Relaxed structures from a DFT study of Cl on O's site in amorphous Ga-Zn oxide (Ga:Zn = 1:1)

They can include metastable forms and reference structures, such as a clean host or a free molecule. Learned potentials proposed many of the starting structures, and made any amorphous part.

A periodic cell (ClGa36O89Zn36, charge -1), relaxed in r2SCAN:
162
Lattice="12.65 0 0 0 12.65 0 0 0 12.65" pbc="T T T"
O 5.368 3.469 0.132
O 7.869 7.298 0.102
O 7.26 10.182 0.256
O 10.114 9.381 0.414
Zn 10.818 0.121 0.458
O 5.666 0.448 0.509
Ga 6.53 8.501 0.569
O 11.159 6.626 0.783
Ga 3.969 12.314 0.757
Ga 9.242 3.11 0.86
O 4.207 10.487 0.928
Ga 3.93 4.27 0.965
O 10.68 1.97 1.059
Ga 6.097 2.126 1.126
O 2.568 3.017 1.146
Zn 9.528 7.635 1.061
Zn 2.506 9.43 1.161
Zn 7.265 11.994 1.248
Zn 11.698 9.865 1.292
O 0.929 10.619 1.266
O 1.108 5.83 1.365
O 7.817 2.294 1.703
O 9.63 4.604 1.82
Ga 11.983 5.493 2.016
O 11.364 11.784 2.009
O 3.982 5.673 2.11
O 3.252 0.317 2.351
O 0.563 1.139 2.352
O 6.142 8.323 2.367
Ga 2.282 1.86 2.547
Ga 0.51 11.943 2.496
Ga 11.627 2.156 2.606
Ga 2.317 6.389 2.592
O 5.188 2.474 2.733
O 12.379 3.807 2.743
O 2.389 8.227 2.666
O 6.042 11.764 2.901
O 8.499 12.389 2.933
Zn 5.51 6.583 2.964
O 9.103 7.248 2.982
Zn 5.063 10.035 3.007
O 11.748 9.099 3.064
O 6.769 5.102 3.211
Ga 8.639 5.36 3.158
Zn 4.941 0.585 3.363
Zn 10.172 11.44 3.41
Zn 8.531 1.607 3.454
O 11.835 6.328 3.691
Ga 10.731 7.789 3.812
Zn 0.896 9.263 3.781
Zn 7.694 8.485 3.899
O 10.468 1.741 3.984
Ga 6.087 3.54 3.994
O 8.976 10.043 4.119
O 0.927 11.232 4.116
Ga 7.468 11.294 4.13
O 2.199 2.521 4.242
O 1.993 5.583 4.224
O 3.594 10.25 4.246
Zn 0.863 3.917 4.328
O 6.364 9.809 4.603
O 7.351 2.452 4.736
Zn 3.335 8.447 4.683
O 9.12 4.86 4.821
O 4.631 6.974 4.758
O 4.367 0.775 5.205
O 4.668 3.814 5.185
O 11.015 11.766 5.193
Zn 0.477 6.489 5.251
O 1.496 8.233 5.336
Zn 3.568 5.413 5.366
Ga 3.552 2.389 5.485
O 7.524 7.465 5.51
Zn 3.387 11.585 5.544
O 10.654 8.236 5.597
Ga 0.209 11.791 5.738
Ga 10.636 1.105 5.759
Zn 10.683 4.369 5.758
Zn 10.077 10.049 5.812
O 12.57 4.51 5.888
O 7.436 12.052 5.856
O 12.467 1.082 6.146
Ga 5.875 7.107 6.176
Zn 8.257 5.84 6.256
Zn 5.851 0.36 6.399
Zn 6.203 10.024 6.455
O 1.937 12.345 6.543
Zn 7.988 2.7 6.563
O 9.957 2.725 6.611
O 4.812 11.341 6.99
Ga 8.969 12.352 6.961
O 2.638 2.556 7.141
O 6.488 5.59 7.075
Zn 0.934 8.679 7.145
O 0.184 10.502 7.14
O 3.088 5.621 7.218
O 12.593 6.929 7.233
Ga 10.809 7.398 7.224
Ga 1.279 1.257 7.271
O 9.928 5.785 7.26
O 4.996 8.258 7.315
O 6.44 1.901 7.396
O 9.481 10.694 7.495
Zn 0.201 5.045 7.735
O 7.046 9.755 8.114
Zn 3.395 7.296 8.186
Ga 3.041 4.097 8.268
Zn 10.233 2.526 8.524
O 10.261 8.38 8.621
Ga 1.046 11.239 8.61
O 2.071 8.568 8.689
Ga 8.732 9.472 8.797
Ga 4.425 11.221 8.767
O 0.625 0.491 8.869
O 8.59 3.627 8.883
Zn 5.969 5.415 8.867
O 11.497 4.04 8.953
Ga 6.165 1.433 9.104
O 1.438 4.352 9.067
Zn 9.857 5.172 9.082
Ga 5.94 8.553 9.063
O 4.59 4.082 9.207
O 2.701 11.521 9.323
O 4.864 0.255 9.412
Cl 7.868 12.577 9.405
O 4.877 6.971 9.575
O 10.54 1.207 9.832
O 7.595 8.015 9.791
O 4.96 9.897 9.92
O 0.313 10.299 10.029
Zn 11.232 9.393 10.069
Zn 3.155 0.521 10.293
Ga 0.133 3.827 10.259
Ga 12.21 0.809 10.388
Ga 1.382 8.612 10.445
O 9.462 10.173 10.39
O 6.299 2.522 10.536
Ga 7.775 3.645 10.518
O 6.987 5.295 10.614
O 3.185 2.362 10.776
O 9.8 6.114 10.776
O 12.289 7.961 10.921
Ga 4.633 3.433 10.97
Ga 8.063 6.76 11.006
O 2.356 7.091 11.03
Zn 9.143 0.965 11.128
O 0.347 2.284 11.175
Ga 4.141 6.757 11.255
O 12.573 5.078 11.548
Ga 11.425 6.517 11.611
O 8.873 2.849 11.731
Zn 4.215 9.761 11.669
O 2.259 9.619 11.812
O 12.163 12.312 11.791
O 3.652 5.035 11.882
Zn 1.128 11.241 11.914
Ga 8.93 10.422 12.107
O 2.596 0.055 12.196
Zn 1.946 2.023 12.225
Zn 1.608 5.776 12.161
O 5.007 8.013 12.279
O 8.975 12.273 12.519

A periodic cell (ClGa36O89Zn36, charge -1), relaxed in HSE06:
162
Lattice="12.65 0 0 0 12.65 0 0 0 12.65" pbc="T T T"
O 5.357 3.462 0.129
O 7.871 7.304 0.091
O 7.27 10.177 0.262
O 10.117 9.369 0.407
Zn 10.825 0.119 0.462
O 5.663 0.451 0.521
Ga 6.536 8.5 0.573
O 11.158 6.596 0.775
Ga 3.971 12.317 0.762
Ga 9.23 3.103 0.859
O 4.201 10.496 0.925
Ga 3.925 4.268 0.96
O 10.675 1.973 1.061
Ga 6.093 2.129 1.125
O 2.567 3.015 1.144
Zn 9.532 7.62 1.056
Zn 2.502 9.448 1.168
Zn 7.262 11.988 1.248
Zn 11.685 9.863 1.312
O 0.922 10.629 1.271
O 1.123 5.836 1.362
O 7.812 2.277 1.691
O 9.583 4.601 1.809
Ga 12.011 5.506 2.015
O 11.358 11.778 2.016
O 3.98 5.67 2.102
O 3.252 0.331 2.344
O 0.555 1.138 2.358
O 6.149 8.32 2.368
Ga 2.272 1.861 2.542
Ga 0.497 11.944 2.501
Ga 11.623 2.164 2.601
Ga 2.325 6.392 2.591
O 5.193 2.479 2.73
O 12.371 3.813 2.734
O 2.386 8.225 2.665
O 6.043 11.767 2.907
O 8.489 12.392 2.939
Zn 5.505 6.581 2.966
O 9.109 7.245 2.981
Zn 5.072 10.04 3.024
O 11.747 9.083 3.068
O 6.763 5.101 3.221
Ga 8.629 5.359 3.158
Zn 4.938 0.592 3.358
Zn 8.528 1.611 3.447
Zn 10.163 11.47 3.425
O 11.846 6.334 3.683
Ga 10.729 7.779 3.814
Zn 0.891 9.263 3.784
Zn 7.7 8.494 3.904
O 10.473 1.735 3.979
Ga 6.079 3.542 3.996
O 8.974 10.054 4.119
O 0.912 11.231 4.115
Ga 7.467 11.299 4.136
O 2.197 2.528 4.232
O 1.996 5.587 4.219
Zn 0.859 3.928 4.32
O 3.6 10.242 4.256
O 6.371 9.819 4.612
O 7.348 2.461 4.727
Zn 3.322 8.441 4.683
O 9.12 4.878 4.817
O 4.628 6.972 4.765
O 4.371 0.78 5.202
O 4.657 3.803 5.18
O 11.017 11.771 5.205
Zn 0.477 6.491 5.25
O 1.49 8.235 5.339
Zn 3.568 5.409 5.366
Ga 3.541 2.382 5.478
O 7.509 7.473 5.508
Zn 3.396 11.587 5.548
O 10.644 8.227 5.594
Ga 0.213 11.798 5.741
Ga 10.644 1.11 5.756
Zn 10.668 4.37 5.77
Zn 10.079 10.046 5.805
O 12.561 4.519 5.879
O 7.437 12.063 5.853
O 12.465 1.083 6.157
Ga 5.87 7.102 6.179
Zn 8.258 5.861 6.25
Zn 5.846 0.356 6.404
Zn 6.199 10.022 6.466
O 1.937 12.364 6.513
Zn 7.986 2.663 6.551
O 9.955 2.719 6.61
O 4.812 11.342 6.999
Ga 8.969 12.346 6.956
O 2.635 2.552 7.135
O 6.49 5.598 7.076
O 0.206 10.512 7.142
O 3.098 5.62 7.22
O 12.583 6.933 7.232
Ga 10.805 7.399 7.222
Zn 0.933 8.678 7.151
Ga 1.28 1.251 7.272
O 9.922 5.795 7.265
O 5.008 8.255 7.323
O 6.446 1.88 7.414
O 9.469 10.688 7.486
Zn 0.193 5.046 7.726
O 7.047 9.757 8.126
Zn 3.404 7.296 8.2
Ga 3.04 4.096 8.259
Zn 10.231 2.527 8.528
O 10.26 8.39 8.609
Ga 1.037 11.241 8.625
O 2.063 8.554 8.696
Ga 8.733 9.474 8.798
Ga 4.426 11.214 8.771
O 0.618 0.488 8.863
O 8.598 3.623 8.901
O 11.499 4.043 8.949
Zn 5.964 5.413 8.868
O 1.436 4.344 9.047
Ga 6.178 1.413 9.119
Zn 9.855 5.166 9.083
Ga 5.945 8.553 9.068
O 4.579 4.088 9.21
O 2.702 11.539 9.296
O 4.893 0.226 9.441
Cl 7.882 12.571 9.402
O 4.882 6.972 9.585
O 10.545 1.203 9.833
O 7.596 8.005 9.783
O 4.948 9.884 9.916
O 0.311 10.296 10.032
Zn 11.231 9.381 10.068
Ga 0.138 3.831 10.244
Zn 3.185 0.514 10.305
Ga 12.212 0.816 10.384
O 9.457 10.16 10.394
O 6.295 2.529 10.525
Ga 7.774 3.643 10.523
Ga 1.382 8.612 10.451
O 6.999 5.293 10.611
O 3.194 2.36 10.773
O 9.805 6.126 10.77
O 12.293 7.955 10.924
Ga 4.631 3.435 10.965
Ga 8.066 6.76 11.002
O 2.37 7.106 11.047
Zn 9.142 0.963 11.125
O 0.355 2.291 11.155
Ga 4.149 6.761 11.261
O 12.587 5.086 11.525
Ga 11.428 6.51 11.605
O 8.859 2.84 11.735
Zn 4.21 9.751 11.673
O 2.255 9.623 11.812
O 12.176 12.33 11.79
O 3.661 5.04 11.883
Zn 1.132 11.248 11.925
Ga 8.936 10.416 12.111
O 2.609 0.058 12.195
Zn 1.951 2.025 12.214
Zn 1.615 5.777 12.153
O 5.018 8.013 12.282
O 8.992 12.262 12.512

A periodic cell (Ga36O90Zn36), relaxed in r2SCAN:
162
Lattice="12.65 0 0 0 12.65 0 0 0 12.65" pbc="T T T"
O 5.419 3.433 0.142
O 7.913 7.213 0.082
O 7.236 10.077 0.152
Zn 10.758 0.127 0.394
O 5.637 0.466 0.514
O 10.119 9.363 0.473
Ga 6.571 8.395 0.58
O 11.217 6.602 0.703
Ga 3.949 12.308 0.732
Ga 9.19 3.009 0.787
O 10.701 1.965 1.036
Ga 3.974 4.242 0.955
Zn 9.577 7.572 1.028
O 4.296 10.504 0.953
Zn 7.092 11.88 0.975
O 2.611 2.979 1.132
Ga 6.161 2.119 1.172
Zn 2.559 9.475 1.191
O 1.206 5.842 1.28
Zn 11.734 9.881 1.256
O 0.929 10.621 1.266
O 9.449 4.607 1.61
O 7.884 2.143 1.814
Ga 12.124 5.612 1.959
O 11.338 11.849 2.013
O 4.038 5.662 2.09
O 0.624 1.158 2.318
O 3.381 0.272 2.386
O 6.226 8.363 2.405
Ga 2.395 1.797 2.524
Ga 11.711 2.206 2.509
Ga 2.395 6.415 2.528
Ga 0.503 11.958 2.479
O 2.409 8.245 2.666
O 5.26 2.451 2.783
O 12.326 3.921 2.774
O 9.119 7.279 2.946
O 6.519 11.886 2.916
Ga 8.593 5.395 3.003
Zn 5.52 6.632 2.97
O 11.7 9.191 3.093
Zn 5.304 10.138 3.073
O 6.745 5.132 3.179
Zn 5.112 0.519 3.355
Zn 10.315 11.231 3.437
O 11.87 6.417 3.639
Zn 8.51 1.908 3.731
Ga 10.706 7.842 3.839
Zn 0.877 9.259 3.782
Zn 7.724 8.546 3.949
Ga 6.045 3.615 4.023
O 9.045 0.118 4.118
O 10.669 2.188 4.085
O 1.002 11.232 4.077
O 2.29 2.466 4.205
O 2.02 5.616 4.159
O 9.014 10.072 4.19
O 3.752 10.271 4.206
Zn 1.06 3.895 4.251
Ga 7.685 11.459 4.442
O 9.278 4.857 4.599
Zn 3.374 8.476 4.622
Zn 10.987 4.157 4.703
O 6.493 9.946 4.705
O 4.657 6.961 4.771
O 7.319 2.758 5.009
O 4.417 0.719 5.158
O 4.624 3.827 5.211
Zn 0.507 6.488 5.219
O 11.155 11.639 5.229
O 1.544 8.242 5.311
Ga 10.633 0.805 5.408
Zn 3.531 5.436 5.371
O 7.539 7.312 5.417
Ga 3.599 2.327 5.505
Zn 3.41 11.551 5.535
O 10.599 8.276 5.627
O 12.57 4.442 5.701
Ga 0.33 11.753 5.746
O 12.475 1.027 6.04
Zn 10.11 10.113 6.004
Zn 8.481 5.78 6.089
Ga 5.947 6.909 6.161
O 7.356 12.067 6.219
Zn 5.707 0.313 6.549
O 1.996 12.351 6.547
Zn 6.186 9.984 6.555
O 9.609 1.228 6.883
Zn 7.151 3.255 6.93
O 6.629 5.307 7.021
O 2.622 2.536 7.102
O 0.285 10.444 7.133
O 4.734 11.238 7.079
Ga 1.23 1.26 7.225
O 3.165 5.632 7.232
O 12.602 6.851 7.163
Ga 10.832 7.385 7.234
Zn 0.994 8.602 7.152
O 9.911 5.822 7.321
O 5.202 8.097 7.346
O 5.956 1.887 7.588
Zn 12.611 4.878 7.571
O 9.528 10.861 7.642
Ga 8.619 12.429 7.56
Ga 2.991 4.085 8.242
Zn 3.488 7.277 8.238
O 7.085 9.801 8.222
Zn 10.122 2.288 8.424
O 10.349 8.487 8.573
Ga 1.095 11.242 8.596
O 8.486 3.484 8.684
O 2.145 8.55 8.68
O 0.586 0.457 8.816
O 11.375 3.809 8.84
Ga 8.795 9.514 8.845
O 1.3 4.245 8.878
Zn 5.976 5.347 8.851
Ga 4.437 11.084 8.873
Zn 9.797 5.026 9.026
Ga 6.053 8.475 9.108
O 7.927 0.352 9.193
Ga 6.261 1.136 9.23
O 4.508 4.146 9.243
O 2.728 11.553 9.34
O 4.988 6.897 9.613
O 10.512 1.052 9.827
O 7.711 7.976 9.814
O 5.074 12.561 9.794
O 4.895 9.672 9.938
O 0.396 10.295 10.039
Ga 0.067 3.725 10.139
Zn 11.31 9.422 10.054
Zn 3.274 0.476 10.333
Ga 12.187 0.73 10.368
Ga 7.783 3.485 10.431
Ga 1.453 8.592 10.444
O 9.536 10.22 10.418
O 6.261 2.451 10.501
O 7.108 5.19 10.516
O 9.868 6.023 10.706
O 3.197 2.311 10.756
Zn 8.964 0.655 10.865
Ga 4.654 3.371 10.944
O 12.339 7.95 10.891
Ga 8.139 6.659 10.984
O 2.416 7.052 10.978
O 0.327 2.23 11.126
Ga 4.188 6.7 11.261
O 12.616 5.026 11.408
Ga 11.483 6.472 11.519
O 8.803 2.643 11.674
Zn 4.277 9.682 11.735
O 2.308 9.592 11.845
O 12.144 12.256 11.802
O 3.665 4.98 11.883
Zn 1.143 11.212 11.883
Zn 1.657 5.673 12.04
Ga 8.952 10.35 12.118
O 2.564 0.047 12.222
Zn 1.924 2.018 12.187
O 5.01 7.913 12.371
O 8.882 12.211 12.521
